Relaxed surfaces of TlAl3B4O12 (R32)

Miller indices refer to the conventional cell with roughly a = 9.3 Å, c = 7.1 Å. A slab's termination, or an adsorbate's site, needn't be the most stable one. Unless it was free, the lattice is the bulk crystal's, which may come from another functional.

A (10-11) slab (6 Al, 8 B, 24 O and 2 Tl atoms), relaxed in r2SCAN+rVV10 with the first 19 atoms held:
40
Lattice="5.8689 0 0 -1.4879 5.6772 0 0 0 24.3747" pbc="T T F"
O 2.539 2.161 10.249
O 4.8 0.531 10.353
Al 4.381 2.309 10.737
B 1.447 1.875 11.042
O 0.354 2.718 11.042
O 4.316 4.189 11.042
B 3.235 5.024 11.042
Al 0.282 4.603 11.347
O 2.108 4.649 11.731
O 1.447 0.745 11.835
O 3.962 2.066 12.54
O -0.041 4.451 13.219
B 4.04 1.016 13.42
O 5.166 0.241 13.539
Al 1.123 0.586 13.712
Tl 2.893 3.749 13.712
O 0.994 2.44 13.885
B -0.041 3.333 14.004
O 2.958 0.733 14.205
O -0.441 4.097 7.227
O 3.014 0.782 7.879
O 0.717 2.129 8.035
B -0.387 3.001 8.031
O 2.424 4.289 8.315
Tl -1.473 5.617 8.357
Al 2.557 2.438 8.469
B 1.452 5.284 8.553
O 4.427 2.682 8.858
O 0.491 5.084 9.546
O 4.756 3.082 14.817
O 1.09 0.236 15.667
O 1.842 4.246 15.78
Al 2.951 0.388 15.987
O 4.725 0.77 16.471
B 1.703 3.046 16.53
B 4.347 5.557 16.466
O 2.83 2.191 16.576
Al 4.698 2.724 16.608
O 0.547 2.708 17.087
O 4.294 4.399 17.123

A (01-12) slab (12 Al, 16 B, 48 O and 4 Tl atoms), relaxed in r2SCAN+rVV10:
80
Lattice="5.8689 0 0 0 9.2927 0 0 0 28.5022" pbc="T T F"
O 3.887 1.925 7.148
B 2.667 2.476 7.454
O 2.454 3.822 7.472
O 1.522 1.627 7.785
Al 5.492 1.992 7.851
O 5.589 3.485 8.731
O 5.559 0.624 8.95
Tl 1.646 4.577 9.292
B 4.563 4.174 9.406
O 4.643 5.485 9.439
B 4.391 9.25 9.403
Al 1.5 0.65 9.455
O 4.395 7.952 9.465
O 3.311 0.767 9.751
O 3.539 3.459 9.991
O 2.224 6.441 10.26
O 1.196 8.57 10.585
O 1.46 1.995 10.659
Al 4.153 6.688 10.691
B 1.165 7.206 10.721
Al 3.316 2.109 11.192
B 0.363 2.627 11.21
O 0.423 3.973 11.324
O 0.112 6.632 11.357
O 5.135 1.849 11.51
O 3.941 8.107 12.023
O 4.026 5.385 12.127
O 2.934 0.88 12.583
O 2.959 3.301 12.625
B 2.948 4.689 12.621
Al 0 5.218 12.622
B 2.919 8.803 12.6
Tl 5.844 9.238 12.617
O 1.85 5.368 13.114
O 1.871 8.159 13.222
O 0.799 1.891 13.702
O 5.458 3.955 13.946
O 5.797 6.548 13.986
Al 2.614 2.08 14.057
B 5.542 2.588 14.053
Al 1.767 6.726 14.445
B 4.708 7.234 14.45
O 4.453 1.901 14.516
O 4.792 8.602 14.556
O 3.582 6.538 14.801
O 2.51 3.513 15.281
O 2.531 0.721 15.388
B 1.433 0.042 15.881
Al 4.381 0.572 15.88
B 1.462 4.156 15.902
Tl 4.406 4.592 15.885
O 1.447 5.526 15.919
O 1.422 7.948 15.877
O 0.355 0.738 16.375
O 0.44 3.46 16.48
O 5.115 6.495 16.992
O 4.269 1.986 17.145
O 3.958 8.619 17.178
Al 1.065 6.755 17.31
B 4.018 7.274 17.292
Al 0.228 2.042 17.811
B 3.216 2.56 17.781
O 2.921 6.641 17.843
O 3.185 3.923 17.917
O 2.157 1.794 18.242
O 0.842 8.106 18.512
O 1.07 5.414 18.751
O 5.855 3.306 19.037
Al 2.881 5.296 19.047
O 5.607 0.838 19.064
B 5.859 4.604 19.099
B 5.686 8.82 19.096
Tl 2.735 9.224 19.21
O 4.691 5.271 19.553
O 4.661 8.131 19.771
O 2.859 6.274 20.718
Al 4.758 6.638 20.651
B 1.714 7.122 21.048
O 1.927 8.468 21.03
O 0.494 6.571 21.354

A (11-23) slab (15 Al, 20 B, 60 O and 5 Tl atoms), relaxed in r2SCAN+rVV10 with the first 37 atoms held:
100
Lattice="5.8689 0 0 1.4879 14.3157 0 0 0 24.6473" pbc="T T F"
O 1.907 9.411 10.365
Al 5.587 12.209 10.525
B 4.422 4.772 10.651
B 2.634 12.714 10.651
Tl 1.488 5.267 10.767
O 2.557 14.069 10.849
O 4.422 6.102 10.962
O 1.553 11.939 10.962
O 3.387 3.988 11.095
O 1.423 2.285 11.435
O 4.422 8.448 11.511
O 5.515 10.574 11.511
B 4.422 9.792 11.826
Al 3.258 2.333 11.947
Al 1.488 10.308 11.947
O 5.458 13.315 12.024
B 0.341 2.841 12.058
O 5.084 2.077 12.236
O 2.273 6.841 12.27
O 6.288 4.143 12.482
O 3.33 10.353 12.455
Al 4.099 6.942 12.643
B 1.146 7.446 12.769
B 4.422 13.821 12.769
Tl 0 0 12.885
O 1.069 8.802 12.966
O 2.934 0.835 13.08
O 5.934 6.672 13.08
O 3.387 13.037 13.212
O 2.934 3.18 13.629
O 4.027 5.306 13.629
O 1.423 11.333 13.553
B 2.934 4.524 13.943
Al 5.869 5.041 14.064
O 3.97 8.047 14.141
Al 3.258 11.381 14.064
B 6.21 11.889 14.175
O 4.543 12.768 7.179
O 5.913 4.578 7.317
O 1.273 6.623 7.289
B 5.972 5.905 7.482
O 2.106 12.62 7.511
B 3.365 13.374 7.642
O 1.227 9.557 7.803
Al 6.187 12.81 7.89
O 3.838 3 8.022
Al 2.883 6.388 7.963
O 4.745 6.595 7.977
O 1.855 0.207 8.283
Al 5.565 3.261 8.462
B 2.697 3.512 8.46
B 6.014 10.017 8.486
Tl 2.949 10.58 8.599
O 1.536 2.808 8.707
O 2.625 4.885 8.814
O 4.883 9.278 8.792
O 5.981 11.344 8.886
O 5.511 1.546 9.336
O 2.928 7.585 9.306
O 5.962 13.738 9.394
B 4.419 0.799 9.675
Al 1.502 1.22 9.712
Al 4.761 7.618 9.768
B 1.81 8.14 9.912
O 5.492 4.275 9.965
O 6.561 7.357 10.033
O 3.746 12.105 10.091
O 3.329 1.302 10.327
O 0.766 1.556 14.409
O 5.108 11.103 14.43
O 6.236 13.209 14.515
O 1.853 5.083 14.561
Al 2.576 1.676 14.82
B 5.523 2.179 14.91
O 5.447 3.535 14.991
B 2.987 8.512 14.957
Tl 5.913 9.097 15.209
O 2.891 9.88 15.203
O 4.417 1.463 15.338
O 1.996 7.757 15.562
O 5.852 6.053 15.678
O 2.885 12.305 15.704
O 2.559 0.087 15.819
Al 1.844 6.032 16.099
B 2.879 13.681 16.081
Al 5.917 13.999 16.12
B 4.798 6.678 16.299
O 2.35 2.843 16.462
O 3.671 5.894 16.572
O 1.777 14.223 16.58
O 4.837 7.969 16.671
Al 2.66 10.86 16.714
Tl 4.286 3.778 16.95
O 6.714 10.611 16.948
B 1.311 3.554 17.145
B 5.462 11.363 17.244
O 5.534 12.696 17.236
O 1.497 4.864 17.397
O 4.271 10.684 17.425
O 6.058 2.851 17.541

A (0001) slab (15 Al, 20 B, 60 O and 5 Tl atoms), relaxed in r2SCAN+rVV10 with the first 40 atoms held:
100
Lattice="9.2927 0 0 4.6464 8.0477 0 0 0 27.4846" pbc="T T F"
Tl 4.646 2.683 11.958
Al 8.762 2.683 11.958
Al 11.881 6.247 11.958
Al 7.235 7.166 11.958
O 9.996 1.758 13.009
O 5.817 6.559 13.009
O 12.065 7.778 13.009
O 2.752 0.599 13.148
B 6.715 0.901 13.148
B 2.069 1.782 13.148
O 7.398 2.084 13.148
O 8.603 4.17 13.148
O 3.789 5.365 13.148
B 5.155 5.365 13.148
B 9.293 5.365 13.148
O 10.673 5.365 13.148
O 8.603 6.56 13.148
O 5.35 0.924 13.286
O 2.772 2.952 13.286
O 5.817 4.171 13.286
Tl 0 0 14.337
Al 4.116 0 14.337
Al 7.235 3.564 14.337
Al 2.589 4.484 14.337
O 10.463 3.877 15.388
O 7.418 5.096 15.388
O 9.996 7.123 15.388
O 3.956 1.487 15.527
B 4.646 2.683 15.527
O 6.026 2.683 15.527
O 8.435 2.683 15.527
B 9.801 2.683 15.527
O 3.956 3.878 15.527
O 12.045 5.964 15.527
B 6.715 6.266 15.527
B 11.362 7.147 15.527
O 7.398 7.449 15.527
O 7.418 0.27 15.665
O 1.171 1.489 15.665
O 5.35 6.29 15.665
Tl 0 0 6.893
O 10.33 3.925 8.238
O 7.527 5.187 8.238
O 10.021 6.983 8.238
O 8.448 2.484 8.431
B 9.786 2.697 8.394
O 12.211 6.074 8.431
B 6.735 6.272 8.394
B 11.357 7.126 8.394
O 7.22 7.538 8.431
O 7.183 0.363 8.471
O 1.369 1.646 8.471
O 5.387 6.039 8.471
Tl 9.293 5.365 9.467
Al 2.454 0.822 9.631
Al 7.354 1.714 9.631
Al 4.131 5.512 9.631
O 5.762 1.259 10.504
O 2.856 2.428 10.504
O 5.321 4.36 10.504
O 3.774 0.01 10.731
B 5.151 0.023 10.708
O 7.397 3.264 10.731
B 2.091 3.575 10.708
B 6.697 4.45 10.708
O 2.768 4.774 10.731
B 0 0 10.86
O 1.361 0.034 10.855
O 8.583 1.162 10.855
O 10.042 3.563 10.945
O 7.357 5.617 10.945
O 3.995 6.853 10.855
O 10.479 6.915 10.945
Tl 9.293 5.365 16.628
Al 2.675 0.993 16.692
Al 7.095 1.82 16.692
Al 4.169 5.235 16.692
O 5.873 1.119 17.721
O 2.679 2.402 17.721
O 5.387 4.527 17.721
O 3.743 0.041 17.906
B 5.142 0.042 17.877
O 7.386 3.221 17.906
B 2.112 3.574 17.877
B 6.685 4.432 17.877
O 2.811 4.786 17.906
O 10.025 3.72 17.996
O 7.502 5.554 17.996
O 10.352 6.822 17.996
B 0 0 18.891
O 8.804 1.278 18.851
O 13.076 6.985 18.851
O 5.998 7.832 18.851
Al 8.783 2.988 19.035
Al 11.607 6.112 19.035
Al 7.489 6.996 19.035
O 8.764 4.088 20.353
B 9.293 5.365 20.383
O 10.664 5.546 20.353
O 8.451 6.462 20.353

A (0001) slab (15 Al, 20 B, 60 O and 5 Tl atoms), relaxed in r2SCAN+rVV10 with the first 40 atoms held:
100
Lattice="9.2927 0 0 4.6464 8.0477 0 0 0 27.4846" pbc="T T F"
Tl 4.646 2.683 11.958
Al 8.762 2.683 11.958
Al 11.881 6.247 11.958
Al 7.235 7.166 11.958
O 9.996 1.758 13.009
O 5.817 6.559 13.009
O 12.065 7.778 13.009
O 2.752 0.599 13.148
B 6.715 0.901 13.148
B 2.069 1.782 13.148
O 7.398 2.084 13.148
O 8.603 4.17 13.148
O 3.789 5.365 13.148
B 5.155 5.365 13.148
B 9.293 5.365 13.148
O 10.673 5.365 13.148
O 8.603 6.56 13.148
O 5.35 0.924 13.286
O 2.772 2.952 13.286
O 5.817 4.171 13.286
Tl 0 0 14.337
Al 4.116 0 14.337
Al 7.235 3.564 14.337
Al 2.589 4.484 14.337
O 10.463 3.877 15.388
O 7.418 5.096 15.388
O 9.996 7.123 15.388
O 3.956 1.487 15.527
B 4.646 2.683 15.527
O 6.026 2.683 15.527
O 8.435 2.683 15.527
B 9.801 2.683 15.527
O 3.956 3.878 15.527
O 12.045 5.964 15.527
B 6.715 6.266 15.527
B 11.362 7.147 15.527
O 7.398 7.449 15.527
O 7.418 0.27 15.665
O 1.171 1.489 15.665
O 5.35 6.29 15.665
Tl 0 0 6.875
O 10.316 3.908 8.234
O 7.519 5.208 8.234
O 10.043 6.98 8.234
O 8.405 2.514 8.424
B 9.751 2.689 8.398
O 12.206 6.022 8.424
B 6.746 6.307 8.398
B 11.382 7.1 8.398
O 7.267 7.56 8.424
O 7.245 0.319 8.501
O 1.3 1.614 8.501
O 5.394 6.115 8.501
Tl 9.293 5.365 9.457
Al 2.445 0.828 9.633
Al 7.353 1.704 9.633
Al 4.141 5.516 9.633
O 5.761 1.256 10.496
O 2.854 2.431 10.496
O 5.325 4.361 10.496
O 3.773 0.014 10.74
B 5.149 0.02 10.708
O 7.394 3.26 10.74
B 2.089 3.579 10.708
B 6.701 4.449 10.708
O 2.772 4.773 10.74
B 0 0 10.858
O 1.361 0.028 10.857
O 8.588 1.165 10.857
O 10.041 3.566 10.946
O 7.361 5.616 10.946
O 3.99 6.855 10.857
O 10.476 6.913 10.946
Tl 9.293 5.365 16.628
Al 2.676 0.995 16.69
Al 7.093 1.82 16.69
Al 4.17 5.233 16.69
O 5.871 1.119 17.721
O 2.68 2.404 17.721
O 5.388 4.525 17.721
O 3.74 0.041 17.908
B 5.14 0.042 17.879
O 7.388 3.218 17.908
B 2.113 3.576 17.879
B 6.686 4.43 17.879
O 2.812 4.789 17.908
O 10.026 3.721 18
O 7.503 5.552 18
O 10.35 6.822 18
B 0 0 18.912
O 8.809 1.28 18.873
O 13.072 6.989 18.873
O 5.996 7.826 18.873
Al 8.784 2.988 19.039
Al 11.605 6.113 19.039
Al 7.489 6.994 19.039
O 8.764 4.088 20.359
B 9.293 5.365 20.389
O 10.663 5.546 20.359
O 8.451 6.461 20.359

A (10-11) slab (9 Al, 12 B, 36 O and 3 Tl atoms), relaxed in r2SCAN+rVV10 with the first 24 atoms held:
60
Lattice="5.8689 0 0 -1.4879 5.6772 0 0 0 29.7145" pbc="T T F"
Al 0.282 4.603 11.347
O 2.108 4.649 11.731
O 1.447 0.745 11.835
O 3.962 2.066 12.54
O -0.041 4.451 13.219
B 4.04 1.016 13.42
O 5.166 0.241 13.539
Al 1.123 0.586 13.712
Tl 2.893 3.749 13.712
O 0.994 2.44 13.885
B -0.041 3.333 14.004
O 2.958 0.733 14.205
O 4.792 3.142 14.884
O 1.051 0.233 15.589
O 1.824 4.28 15.693
Al 2.893 0.381 16.077
O 4.735 0.789 16.382
O 2.828 2.261 16.382
B 1.747 3.096 16.382
B 4.34 5.624 16.382
Al 4.663 2.675 16.687
O 0.62 2.72 17.071
O 4.34 4.494 17.175
O 2.474 0.138 17.879
O -0.46 4.09 7.23
O 2.99 0.796 7.903
B -0.411 3.001 8.043
O 0.693 2.129 8.059
O 2.404 4.294 8.313
Tl 4.386 5.613 8.353
Al 2.529 2.447 8.507
B 1.439 5.29 8.563
O 4.401 2.692 8.871
O 0.479 5.08 9.553
O 4.78 0.521 10.322
O 2.511 2.205 10.305
Al 4.379 2.311 10.73
O 4.315 4.2 11.041
B 3.229 5.028 11.036
B 1.419 1.878 11.075
O 0.327 2.711 11.052
O 4.349 2.525 18.573
B 1.08 4.776 18.747
O 2.194 3.992 18.909
Tl 1.355 1.831 19.097
Al 4.008 4.325 19.077
O 5.367 0.501 19.224
B 4.322 1.382 19.318
O -0.014 4.483 19.528
O 3.255 1.145 20.147
O 3.987 3.994 21.014
O 0.346 2.325 21.138
Al -0.021 4.15 21.316
B 2.859 3.635 21.807
O 1.749 4.525 21.811
O 1.339 0.269 21.915
Al 3.21 0.8 21.941
B 0.21 1.121 21.882
O 4.924 0.78 22.436
O 2.804 2.473 22.456
